Relaxed structures from a DFT study of these cases:
- MoO2Br2 adsorbed on a full inhibitor layer of aniline (bound by aniline + OH* → C6H6N* + H2O; 4.5 per nm²) on amorphous Al2O3 with 7.2 OH per nm²
- the reaction [C6H6N]* + MoO2Br2 → Br* + [C6H6N]MoO2Br at a full inhibitor layer of aniline (bound by aniline + OH* → C6H6N* + H2O; 4.5 per nm²) on amorphous Al2O3 with 7.2 OH per nm²
- the reaction O-H* + MoO2Br2 → O-MoO2Br* + HBr at a full inhibitor layer of aniline (bound by aniline + OH* → C6H6N* + H2O; 4.5 per nm²) on amorphous Al2O3 with 7.2 OH per nm²
- MoO2Br2 adsorbed on a full inhibitor layer of aniline (bound by aniline + OH* → C6H6N* + H2O; 4.5 per nm²), less one molecule per cell, on amorphous Al2O3 with 7.2 OH per nm²
- the reaction O-H* + MoO2Br2 → O-MoO2Br* + HBr at a full inhibitor layer of aniline (bound by aniline + OH* → C6H6N* + H2O; 4.5 per nm²), less one molecule per cell, on amorphous Al2O3 with 7.2 OH per nm²
- the reaction [C6H5N]H* + MoO2Br2 → [C6H5N]MoO2Br* + HBr at a full inhibitor layer of aniline (bound by aniline + OH* → C6H6N* + H2O; 4.5 per nm²), less one molecule per cell, on amorphous Al2O3 with 7.2 OH per nm²

They can include metastable forms and reference structures, such as a clean host or a free molecule. Learned potentials proposed many of the starting structures, and made any amorphous part.

A slab (Al36Br2C30H39MoN5O58), relaxed in r2SCAN+rVV10 with the first 52 atoms held:
171
Lattice="10.3634 0 0 -0.0736 10.699 0 0 0 32.5" pbc="T T F"
H 0.559 4.656 6
H 9.607 0.713 6.199
H 5.632 10.403 6.731
O 0.467 5.129 6.829
O 9.748 10.666 6.761
H 9.216 6.821 7.071
O 5.081 10.394 7.52
H 5.85 3.325 7.611
H 1.074 0.032 7.696
O 8.667 6.339 7.703
O 9.895 2.857 7.856
O 7.309 9.059 7.923
O 7.394 1.112 8.008
O 5.21 2.731 8.013
O 2.407 3.369 8.13
Al 9.449 4.684 8.081
Al 1.776 5.05 8.104
O 2.843 6.349 8.106
Al 8.641 10.293 8.097
O 1.708 0.529 8.281
Al 1.059 2.227 8.485
Al 5.694 1.061 8.626
O 7.882 4.029 8.639
O 9.609 8.793 8.656
Al 8.473 2.212 8.85
Al 5.698 9.097 8.78
Al 8.071 7.672 8.858
O 3.776 9.044 9.201
Al 3.864 3.176 9.336
O 0.419 4.942 9.326
O 9.387 0.712 9.424
Al 3.141 7.388 9.432
O 4.031 1.361 9.509
O 6.329 7.542 9.528
Al 2.936 10.63 9.5
O 5.972 10.427 9.972
Al 6.879 4.149 10.114
O 0.801 2.328 10.245
O 5.134 4.168 10.174
Al 10.305 8.272 10.16
O 1.593 7.613 10.329
O 9.011 7.104 10.36
O 7.605 2.534 10.503
O 2.728 4.054 10.619
Al 0.226 0.58 10.739
O 4.096 6.629 10.674
Al 0.954 4.024 10.781
O 1.936 10.629 10.955
O 7.274 5.504 11.122
Al 5.875 6.843 11.183
O 9.971 9.604 11.252
Al 4.009 4.947 11.604
Al 5.867 10.11 11.639
Al 8.896 5.932 11.711
O 10.072 4.553 11.956
Al 7.997 1.804 12.089
Al 1.992 7.285 12.083
O 9.72 1.312 12.207
O 6.367 8.458 12.215
O 4.38 10.555 12.51
O 6.873 0.528 12.594
O 2.491 5.663 12.567
O 5.243 5.954 12.612
O 0.286 7.427 12.666
Al 2.541 10.395 12.685
O 4.471 3.583 12.785
Al 10.096 9.124 12.903
O 2.742 8.545 13.071
O 7.573 3.109 13.15
O 2.315 1.417 13.332
O 8.635 5.925 13.515
O 0.871 10.239 13.533
Al 0.359 1.223 13.726
Al 3.513 2.539 13.81
Al 5.99 3.375 13.751
Al 9.736 4.348 13.825
Al 7.093 8.553 13.903
Al 5.403 0.235 14.031
O 8.84 8.578 13.977
Al 2.281 5.407 14.297
Al 5.159 6.176 14.309
O 0.265 2.891 14.357
O 5.089 1.919 14.496
O 0.581 5.517 14.544
Al 9.967 7.035 14.479
H 1.65 3.362 14.839
O 2.613 3.733 14.795
O 6.505 7.171 14.79
O 6.028 4.727 14.911
O 3.517 6.578 14.867
O 3.994 9.91 14.924
O 6.673 10.038 14.853
O 9.399 0.89 14.973
Al 2.879 8.335 14.953
Al 7.649 5.602 15.091
O 1.026 8.043 15.172
O 8.659 4.128 15.307
Al 8.105 0.054 15.823
Al 9.318 2.549 15.816
H 4.102 9.907 15.895
H 2.041 1.522 16.078
H 6.783 2.144 16.084
N 8.863 6.724 16.079
H 0.945 8.104 16.135
H 8.472 7.645 16.307
N 7.559 1.731 16.599
N 2.977 8.578 16.853
H 4.624 6.451 17.021
N 8.74 9.596 17.033
H 1.012 6.242 17.093
H 9.753 9.654 17.081
H 4.048 0.641 17.194
C 2.074 1.477 17.162
H 2.493 9.421 17.16
N 10.318 2.672 17.339
C 9.239 6.147 17.351
H 5.41 2.962 17.621
H 6.161 9.29 17.587
C 3.196 0.951 17.791
C 0.194 5.986 17.755
C 1.019 2.033 17.916
H 7.176 5.913 17.915
C 4.133 6.716 17.947
C 7.258 1.922 17.987
C 3.258 7.814 17.978
H 9.804 3.176 18.057
C 8.212 5.758 18.213
C 8.209 9.197 18.259
C 6.099 2.592 18.376
C 6.823 9.102 18.431
H 9.026 0.926 18.69
C 8.125 1.448 18.974
H 5.127 5.178 19.034
C 0.482 5.465 19.014
C 4.422 5.998 19.097
C 3.281 0.859 19.175
C 2.693 8.145 19.225
H 10.116 8.952 19.224
C 1.123 1.933 19.322
H 1.516 5.345 19.313
C 9.038 8.903 19.349
H 2.025 8.999 19.284
C 8.494 5.235 19.463
H 4.159 0.435 19.645
C 5.802 2.758 19.725
C 6.288 8.77 19.667
H 5.213 8.713 19.78
C 2.217 1.343 19.93
H 0.318 2.33 19.929
C 9.818 5.093 19.869
H 4.876 3.244 20.006
H 7.684 4.939 20.118
C 7.831 1.627 20.316
C 3.856 6.337 20.32
C 2.988 7.424 20.371
C 8.497 8.554 20.575
C 6.667 2.281 20.701
C 7.117 8.496 20.748
H 10.042 4.684 20.846
H 2.24 1.264 21.012
H 8.515 1.237 21.06
H 4.1 5.778 21.216
H 2.524 7.706 21.309
H 9.161 8.322 21.4
H 6.691 8.227 21.706
H 6.437 2.411 21.752
O 0.512 2.895 22.516
O 1.455 5.427 22.588
Br 3.821 3.097 23.025
Mo 1.59 3.915 23.303
Br 1 4.071 25.62

A slab (Al36Br2C30H39MoN5O58), relaxed in r2SCAN+rVV10 with the first 52 atoms held:
171
Lattice="10.3634 0 0 -0.0736 10.699 0 0 0 32.5" pbc="T T F"
H 0.559 4.656 6
H 9.607 0.713 6.199
H 5.632 10.403 6.731
O 0.467 5.129 6.829
O 9.748 10.666 6.761
H 9.216 6.821 7.071
O 5.081 10.394 7.52
H 5.85 3.325 7.611
H 1.074 0.032 7.696
O 8.667 6.339 7.703
O 9.895 2.857 7.856
O 7.309 9.059 7.923
O 7.394 1.112 8.008
O 5.21 2.731 8.013
O 2.407 3.369 8.13
Al 9.449 4.684 8.081
Al 1.776 5.05 8.104
O 2.843 6.349 8.106
Al 8.641 10.293 8.097
O 1.708 0.529 8.281
Al 1.059 2.227 8.485
Al 5.694 1.061 8.626
O 7.882 4.029 8.639
O 9.609 8.793 8.656
Al 8.473 2.212 8.85
Al 5.698 9.097 8.78
Al 8.071 7.672 8.858
O 3.776 9.044 9.201
Al 3.864 3.176 9.336
O 0.419 4.942 9.326
O 9.387 0.712 9.424
Al 3.141 7.388 9.432
O 4.031 1.361 9.509
O 6.329 7.542 9.528
Al 2.936 10.63 9.5
O 5.972 10.427 9.972
Al 6.879 4.149 10.114
O 0.801 2.328 10.245
O 5.134 4.168 10.174
Al 10.305 8.272 10.16
O 1.593 7.613 10.329
O 9.011 7.104 10.36
O 7.605 2.534 10.503
O 2.728 4.054 10.619
Al 0.226 0.58 10.739
O 4.096 6.629 10.674
Al 0.954 4.024 10.781
O 1.936 10.629 10.955
O 7.274 5.504 11.122
Al 5.875 6.843 11.183
O 9.971 9.604 11.252
Al 4.009 4.947 11.604
Al 5.867 10.11 11.639
Al 8.894 5.932 11.712
O 10.071 4.552 11.956
Al 7.997 1.805 12.089
Al 1.993 7.286 12.083
O 9.721 1.316 12.205
O 6.367 8.458 12.216
O 4.378 10.555 12.506
O 6.871 0.53 12.593
O 2.492 5.663 12.565
O 5.243 5.956 12.613
O 0.286 7.429 12.665
Al 2.539 10.397 12.685
O 4.472 3.584 12.783
Al 10.096 9.126 12.903
O 7.571 3.112 13.147
O 2.742 8.547 13.07
O 2.312 1.421 13.325
O 8.635 5.925 13.517
O 0.87 10.243 13.533
Al 0.357 1.226 13.725
Al 3.511 2.54 13.807
Al 5.99 3.376 13.75
Al 9.737 4.348 13.826
Al 7.093 8.551 13.903
Al 5.401 0.235 14.027
O 8.84 8.577 13.974
Al 2.283 5.409 14.296
Al 5.162 6.176 14.311
O 0.268 2.892 14.367
O 5.086 1.918 14.491
O 0.583 5.52 14.538
Al 9.969 7.037 14.475
H 1.647 3.362 14.835
O 2.612 3.734 14.79
O 6.511 7.168 14.793
O 6.668 10.035 14.849
O 6.029 4.727 14.911
O 3.52 6.579 14.866
O 3.993 9.909 14.919
O 9.383 0.896 14.96
Al 2.881 8.336 14.954
Al 7.652 5.602 15.096
O 1.028 8.048 15.167
O 8.659 4.127 15.305
Al 8.094 0.059 15.816
Al 9.311 2.547 15.817
H 4.098 9.916 15.89
H 2.007 1.547 16.057
H 6.769 2.146 16.055
N 8.876 6.714 16.087
H 0.946 8.109 16.13
H 8.484 7.63 16.331
N 7.536 1.735 16.583
N 2.979 8.575 16.857
H 1.064 6.269 17.014
H 4.655 6.465 17.025
N 8.758 9.603 17.01
H 9.769 9.688 17.038
H 4.044 0.681 17.13
C 2.052 1.471 17.139
H 2.494 9.417 17.165
C 9.302 6.128 17.34
N 10.281 2.626 17.359
H 5.402 3.03 17.548
H 6.199 9.213 17.627
C 3.191 0.953 17.743
C 0.274 5.986 17.697
C 0.994 1.987 17.914
C 7.205 1.931 17.964
H 7.268 5.832 17.97
C 4.167 6.732 17.953
C 3.284 7.823 17.984
H 9.757 3.098 18.09
C 8.316 5.702 18.232
C 8.266 9.184 18.245
C 6.053 2.63 18.322
C 6.889 9.044 18.452
H 8.932 0.898 18.714
C 0.619 5.452 18.934
C 8.03 1.429 18.973
H 5.187 5.212 19.045
C 3.294 0.833 19.123
C 4.47 6.022 19.105
H 1.665 5.344 19.19
C 2.729 8.158 19.236
H 10.203 9.016 19.161
C 1.113 1.853 19.317
C 9.132 8.923 19.313
H 2.062 9.011 19.297
C 8.655 5.163 19.463
H 4.187 0.421 19.574
C 5.708 2.777 19.661
C 6.397 8.701 19.703
C 9.996 5.047 19.822
H 5.328 8.613 19.845
C 2.23 1.281 19.9
H 0.306 2.224 19.94
H 4.784 3.28 19.919
H 7.869 4.827 20.129
C 7.685 1.586 20.306
C 3.906 6.356 20.331
C 3.035 7.441 20.381
C 8.635 8.563 20.554
C 6.517 2.252 20.659
H 10.269 4.622 20.78
C 7.263 8.458 20.763
H 2.278 1.194 20.981
H 8.33 1.168 21.07
H 4.162 5.802 21.224
H 2.582 7.734 21.323
H 9.33 8.367 21.362
H 6.229 2.347 21.699
H 6.87 8.182 21.735
O 6.565 5.204 22.328
O 8.777 3.682 22.643
Mo 7.795 4.812 23.4
Br 9.077 6.765 23.918
Br 6.85 3.845 25.38

A slab (Al36Br2C30H39MoN5O58), relaxed in r2SCAN+rVV10 with the first 52 atoms held:
171
Lattice="10.3634 0 0 -0.0736 10.699 0 0 0 32.5" pbc="T T F"
H 0.559 4.656 6
H 9.607 0.713 6.199
H 5.632 10.403 6.731
O 0.467 5.129 6.829
O 9.748 10.666 6.761
H 9.216 6.821 7.071
O 5.081 10.394 7.52
H 5.85 3.325 7.611
H 1.074 0.032 7.696
O 8.667 6.339 7.703
O 9.895 2.857 7.856
O 7.309 9.059 7.923
O 7.394 1.112 8.008
O 5.21 2.731 8.013
O 2.407 3.369 8.13
Al 9.449 4.684 8.081
Al 1.776 5.05 8.104
O 2.843 6.349 8.106
Al 8.641 10.293 8.097
O 1.708 0.529 8.281
Al 1.059 2.227 8.485
Al 5.694 1.061 8.626
O 7.882 4.029 8.639
O 9.609 8.793 8.656
Al 8.473 2.212 8.85
Al 5.698 9.097 8.78
Al 8.071 7.672 8.858
O 3.776 9.044 9.201
Al 3.864 3.176 9.336
O 0.419 4.942 9.326
O 9.387 0.712 9.424
Al 3.141 7.388 9.432
O 4.031 1.361 9.509
O 6.329 7.542 9.528
Al 2.936 10.63 9.5
O 5.972 10.427 9.972
Al 6.879 4.149 10.114
O 0.801 2.328 10.245
O 5.134 4.168 10.174
Al 10.305 8.272 10.16
O 1.593 7.613 10.329
O 9.011 7.104 10.36
O 7.605 2.534 10.503
O 2.728 4.054 10.619
Al 0.226 0.58 10.739
O 4.096 6.629 10.674
Al 0.954 4.024 10.781
O 1.936 10.629 10.955
O 7.274 5.504 11.122
Al 5.875 6.843 11.183
O 9.971 9.604 11.252
Al 4.009 4.947 11.604
Al 5.866 10.112 11.64
Al 8.894 5.932 11.711
O 10.071 4.552 11.955
Al 7.998 1.806 12.09
Al 1.994 7.285 12.083
O 9.721 1.313 12.206
O 6.367 8.46 12.216
O 4.379 10.559 12.508
O 6.87 0.531 12.593
O 2.492 5.662 12.565
O 5.243 5.956 12.612
O 0.287 7.429 12.665
Al 2.541 10.398 12.683
O 4.471 3.584 12.785
Al 10.097 9.125 12.904
O 7.572 3.113 13.148
O 2.744 8.547 13.069
O 2.313 1.422 13.329
O 8.635 5.925 13.515
O 0.872 10.242 13.531
Al 0.36 1.225 13.725
Al 3.513 2.54 13.811
Al 5.99 3.376 13.753
Al 9.735 4.348 13.824
Al 7.094 8.555 13.904
Al 5.408 0.238 14.029
O 8.841 8.577 13.974
Al 2.281 5.41 14.296
Al 5.16 6.179 14.309
O 0.264 2.892 14.359
O 5.089 1.92 14.495
O 0.582 5.518 14.54
Al 9.968 7.036 14.476
H 1.656 3.365 14.85
O 2.615 3.737 14.796
O 6.508 7.171 14.79
O 6.027 4.729 14.911
O 3.518 6.581 14.864
O 4.003 9.905 14.921
O 6.677 10.041 14.851
O 9.398 0.892 14.971
Al 2.88 8.338 14.952
Al 7.65 5.602 15.093
O 1.028 8.044 15.167
O 8.658 4.127 15.305
Al 8.106 0.057 15.825
Al 9.323 2.551 15.814
H 4.114 9.905 15.891
H 2.026 1.51 16.069
H 6.781 2.151 16.091
N 8.866 6.72 16.081
H 0.95 8.1 16.131
H 8.472 7.638 16.313
N 7.559 1.734 16.6
N 2.97 8.586 16.855
H 4.582 6.428 17.027
N 8.75 9.593 17.025
H 1.029 6.25 17.06
H 9.763 9.651 17.064
H 4.053 0.655 17.171
C 2.076 1.483 17.154
H 2.493 9.434 17.158
N 10.317 2.674 17.341
C 9.26 6.147 17.35
H 5.442 3.007 17.642
H 6.176 9.284 17.603
C 0.222 5.996 17.736
C 3.209 0.972 17.775
C 1.028 2.044 17.912
H 7.207 5.901 17.944
C 7.27 1.925 17.99
C 4.111 6.718 17.957
C 3.257 7.832 17.985
H 9.802 3.174 18.06
C 8.248 5.758 18.229
C 8.231 9.188 18.254
C 6.127 2.616 18.39
C 6.847 9.091 18.439
H 9.022 0.891 18.677
C 8.13 1.424 18.968
C 0.533 5.494 18.996
H 5.095 5.178 19.052
C 4.404 6.01 19.113
C 3.313 0.899 19.158
C 2.712 8.188 19.236
H 10.148 8.943 19.199
C 1.15 1.96 19.318
H 1.571 5.386 19.283
C 9.071 8.894 19.335
H 2.063 9.056 19.292
C 8.553 5.254 19.483
H 4.199 0.486 19.622
C 5.838 2.774 19.742
C 6.324 8.756 19.679
H 5.25 8.699 19.802
C 2.256 1.387 19.92
H 0.348 2.364 19.926
C 9.883 5.131 19.872
H 4.924 3.276 20.033
H 7.754 4.963 20.154
C 7.836 1.583 20.312
C 3.859 6.374 20.339
C 3.009 7.476 20.386
C 8.542 8.541 20.566
C 6.69 2.259 20.71
C 7.164 8.48 20.751
H 10.126 4.751 20.856
H 8.504 1.148 21.047
H 2.3 1.328 21.003
H 4.105 5.823 21.238
H 2.566 7.779 21.328
H 9.215 8.308 21.384
H 6.748 8.208 21.713
H 6.461 2.373 21.763
O 1.541 5.541 22.677
Br 0.013 2.582 23.06
Br 3.923 3.22 23.073
Mo 1.766 4.136 23.567
O 1.693 4.557 25.187

A slab (Al36Br2C30H39MoN5O58), relaxed in r2SCAN+rVV10 with the first 52 atoms held:
171
Lattice="10.3634 0 0 -0.0736 10.699 0 0 0 32.5" pbc="T T F"
H 0.559 4.656 6
H 9.607 0.713 6.199
H 5.632 10.403 6.731
O 0.467 5.129 6.829
O 9.748 10.666 6.761
H 9.216 6.821 7.071
O 5.081 10.394 7.52
H 5.85 3.325 7.611
H 1.074 0.032 7.696
O 8.667 6.339 7.703
O 9.895 2.857 7.856
O 7.309 9.059 7.923
O 7.394 1.112 8.008
O 5.21 2.731 8.013
O 2.407 3.369 8.13
Al 9.449 4.684 8.081
Al 1.776 5.05 8.104
O 2.843 6.349 8.106
Al 8.641 10.293 8.097
O 1.708 0.529 8.281
Al 1.059 2.227 8.485
Al 5.694 1.061 8.626
O 7.882 4.029 8.639
O 9.609 8.793 8.656
Al 8.473 2.212 8.85
Al 5.698 9.097 8.78
Al 8.071 7.672 8.858
O 3.776 9.044 9.201
Al 3.864 3.176 9.336
O 0.419 4.942 9.326
O 9.387 0.712 9.424
Al 3.141 7.388 9.432
O 4.031 1.361 9.509
O 6.329 7.542 9.528
Al 2.936 10.63 9.5
O 5.972 10.427 9.972
Al 6.879 4.149 10.114
O 0.801 2.328 10.245
O 5.134 4.168 10.174
Al 10.305 8.272 10.16
O 1.593 7.613 10.329
O 9.011 7.104 10.36
O 7.605 2.534 10.503
O 2.728 4.054 10.619
Al 0.226 0.58 10.739
O 4.096 6.629 10.674
Al 0.954 4.024 10.781
O 1.936 10.629 10.955
O 7.274 5.504 11.122
Al 5.875 6.843 11.183
O 9.971 9.604 11.252
Al 4.009 4.947 11.604
Al 5.921 10.063 11.62
Al 8.904 5.945 11.721
O 10.067 4.562 11.938
Al 7.961 1.811 12.057
Al 1.984 7.242 12.083
O 9.617 1.257 12.222
O 6.447 8.423 12.184
O 4.4 10.411 12.447
O 6.837 0.565 12.53
O 2.509 5.648 12.595
O 5.235 5.977 12.621
O 0.269 7.374 12.633
Al 2.573 10.339 12.658
O 4.558 3.573 12.752
Al 10.145 9.082 12.892
O 7.757 3.218 13.086
O 2.657 8.553 13.078
O 8.629 5.907 13.539
O 0.782 10.387 13.479
O 2.769 1.228 13.637
Al 6.135 3.43 13.645
Al 9.652 4.272 13.789
Al 10.18 1.093 13.929
Al 7.137 8.529 13.884
Al 5.358 0.208 13.956
Al 3.739 2.653 14.022
O 8.89 8.555 13.985
O 0.353 2.798 14.107
Al 2.287 5.341 14.34
Al 5.143 6.175 14.323
O 5.371 1.941 14.366
H 2.319 0.998 14.498
H 1.212 3.07 14.541
O 0.564 5.463 14.549
Al 9.987 6.994 14.513
O 6.622 9.996 14.718
O 2.723 3.758 14.828
O 6.507 7.168 14.789
O 6.066 4.725 14.876
O 3.503 6.618 14.895
Al 2.898 8.366 14.982
O 3.976 9.893 15.009
O 8.834 1.098 15.1
Al 7.65 5.631 15.105
O 1.015 8.103 15.154
O 8.669 4.103 15.343
H 0.669 8.871 15.643
Al 7.513 0.064 16.137
N 8.837 6.74 16.117
H 6.3 2.195 16.159
Al 8.741 2.574 16.208
Br 1.358 0.512 16.329
H 8.487 7.691 16.29
O 4.104 1.489 16.429
N 7.039 1.874 16.787
H 9.565 10.143 16.807
H 1.276 3.953 17.013
N 2.964 8.638 16.978
Mo 4.063 10.575 16.956
H 5.287 7.253 17.057
N 8.661 9.775 17.091
O 5.755 10.163 17.086
H 2.026 8.916 17.258
C 9.128 6.23 17.442
H 5.251 3.726 17.543
H 7.379 4.959 17.483
H 0.527 7.397 17.74
N 9.629 2.354 17.759
C 8.237 5.343 18.039
C 4.711 7.219 17.978
C 6.578 2.133 18.125
C 1.258 3.707 18.069
C 3.478 7.863 18.054
C 10.182 6.719 18.201
H 9.091 1.7 18.315
C 5.66 3.15 18.369
H 2.913 4.965 18.542
H 6.85 8.482 18.543
C 8.746 9.469 18.457
C 0.264 2.851 18.558
H 0.285 10.446 18.747
C 2.179 4.269 18.935
H 7.704 0.547 19.04
H 6.22 6.165 19.063
C 5.246 6.629 19.114
C 7.714 8.794 19.113
C 7.039 1.381 19.201
C 9.851 9.882 19.219
Br 3.46 0.279 19.252
C 2.788 7.866 19.269
H 1.843 8.392 19.333
C 8.374 4.964 19.365
C 10.297 6.374 19.54
C 5.256 3.416 19.667
H 4.554 4.21 19.834
H 7.678 4.257 19.798
C 0.292 2.51 19.923
C 9.396 5.502 20.127
H 0.737 6.779 20.135
H 9.898 1.835 20.308
C 2.161 3.972 20.296
C 4.571 6.664 20.326
C 3.327 7.275 20.396
C 6.628 1.648 20.499
C 7.773 8.559 20.477
C 9.907 9.635 20.585
C 5.734 2.679 20.742
C 1.228 3.064 20.777
H 2.863 4.436 20.976
H 6.95 8.039 20.955
H 0.406 9.984 21.145
H 9.505 5.226 21.167
H 5.015 6.21 21.205
C 8.868 8.976 21.229
H 7.006 1.029 21.305
H 2.78 7.306 21.331
H 5.394 2.896 21.747
H 1.211 2.804 21.831
H 8.909 8.785 22.294

A slab (Al36BrC30H38MoN5O58), relaxed in r2SCAN+rVV10 with the first 52 atoms held:
169
Lattice="10.3634 0 0 -0.0736 10.699 0 0 0 32.5" pbc="T T F"
H 0.559 4.656 6
H 9.607 0.713 6.199
H 5.632 10.403 6.731
O 0.467 5.129 6.829
O 9.748 10.666 6.761
H 9.216 6.821 7.071
O 5.081 10.394 7.52
H 5.85 3.325 7.611
H 1.074 0.032 7.696
O 8.667 6.339 7.703
O 9.895 2.857 7.856
O 7.309 9.059 7.923
O 7.394 1.112 8.008
O 5.21 2.731 8.013
O 2.407 3.369 8.13
Al 9.449 4.684 8.081
Al 1.776 5.05 8.104
O 2.843 6.349 8.106
Al 8.641 10.293 8.097
O 1.708 0.529 8.281
Al 1.059 2.227 8.485
Al 5.694 1.061 8.626
O 7.882 4.029 8.639
O 9.609 8.793 8.656
Al 8.473 2.212 8.85
Al 5.698 9.097 8.78
Al 8.071 7.672 8.858
O 3.776 9.044 9.201
Al 3.864 3.176 9.336
O 0.419 4.942 9.326
O 9.387 0.712 9.424
Al 3.141 7.388 9.432
O 4.031 1.361 9.509
O 6.329 7.542 9.528
Al 2.936 10.63 9.5
O 5.972 10.427 9.972
Al 6.879 4.149 10.114
O 0.801 2.328 10.245
O 5.134 4.168 10.174
Al 10.305 8.272 10.16
O 1.593 7.613 10.329
O 9.011 7.104 10.36
O 7.605 2.534 10.503
O 2.728 4.054 10.619
Al 0.226 0.58 10.739
O 4.096 6.629 10.674
Al 0.954 4.024 10.781
O 1.936 10.629 10.955
O 7.274 5.504 11.122
Al 5.875 6.843 11.183
O 9.971 9.604 11.252
Al 4.009 4.947 11.604
Al 8.896 5.938 11.703
Al 5.93 10.135 11.668
O 10.078 4.552 11.973
Al 8.059 1.791 12.069
Al 1.961 7.266 12.074
O 9.813 1.389 12.2
O 6.348 8.417 12.182
O 7.172 0.373 12.476
O 2.485 5.668 12.579
O 5.222 5.946 12.619
O 0.241 7.409 12.648
O 4.436 10.515 12.604
O 4.462 3.534 12.747
Al 2.543 10.395 12.689
Al 10.066 9.117 12.898
O 7.561 3.077 13.139
O 2.686 8.54 13.057
O 2.304 1.409 13.317
O 8.622 5.918 13.513
O 0.834 10.227 13.577
Al 0.384 1.227 13.723
Al 5.961 3.316 13.703
Al 9.749 4.376 13.817
Al 7.058 8.531 13.837
Al 3.478 2.561 13.86
O 8.808 8.567 13.983
Al 5.148 0.103 14.278
Al 2.288 5.378 14.314
Al 5.106 6.159 14.315
O 0.363 2.924 14.42
O 5.07 1.867 14.472
Al 9.921 7.025 14.483
O 0.579 5.548 14.563
H 1.317 3.254 14.711
O 9.277 1.019 14.849
O 2.67 3.779 14.791
O 6.473 7.154 14.763
O 6.592 9.983 14.81
O 6.006 4.694 14.875
O 3.465 6.639 14.913
Al 2.75 8.347 14.928
Al 7.606 5.574 15.043
O 3.731 9.859 15.052
O 0.911 8.099 15.198
O 8.682 4.117 15.27
Al 8.025 0.086 15.698
H 0.455 8.787 15.71
H 6.741 2.101 15.879
Al 9.199 2.546 15.89
N 8.784 6.686 16.087
O 2.683 1.243 16.275
H 8.391 7.608 16.275
N 7.455 1.748 16.516
H 9.936 10.39 16.695
H 5.141 7.551 16.839
N 9.091 9.829 16.812
O 5.241 0.23 16.907
H 1.595 4.049 16.903
N 2.713 8.7 17.038
Mo 3.492 10.68 16.994
H 5.459 3.416 17.075
N 10.108 2.212 17.441
H 7.411 4.834 17.418
C 9.115 6.154 17.393
H 1.748 8.774 17.363
H 0.518 7.31 17.688
C 6.928 2.028 17.821
C 4.665 7.418 17.806
H 9.543 1.552 17.96
C 5.88 2.94 17.957
C 1.513 3.791 17.951
C 8.249 5.238 17.98
H 7.019 8.656 18.027
C 10.174 6.635 18.148
C 3.407 7.958 18.05
C 8.996 9.491 18.162
C 0.577 2.829 18.348
H 3.016 5.168 18.546
H 6.308 6.33 18.639
C 7.851 8.884 18.686
H 0.536 10.355 18.666
C 5.326 6.742 18.822
H 8.192 0.672 18.915
C 2.322 4.406 18.884
C 7.413 1.413 18.972
C 10.031 9.824 19.044
C 5.358 3.227 19.207
H 4.544 3.925 19.283
C 8.391 4.852 19.304
C 2.842 7.839 19.319
Br 3.161 0.337 19.354
C 10.301 6.278 19.484
H 1.882 8.301 19.51
C 0.509 2.501 19.715
H 7.697 4.143 19.731
H 10.142 1.769 20.043
C 7.747 8.642 20.046
C 9.407 5.398 20.069
C 4.76 6.618 20.084
H 0.748 6.676 20.075
C 6.874 1.69 20.223
C 2.255 4.071 20.235
C 3.515 7.18 20.332
C 5.842 2.605 20.351
H 6.84 8.196 20.433
C 9.924 9.576 20.405
C 1.344 3.105 20.639
H 5.296 6.087 20.863
C 8.778 8.982 20.918
H 2.905 4.551 20.956
H 7.273 1.172 21.087
H 9.522 5.117 21.108
H 0.374 9.869 21.06
H 5.404 2.822 21.318
H 3.06 7.104 21.313
H 1.27 2.827 21.685
H 8.684 8.789 21.979
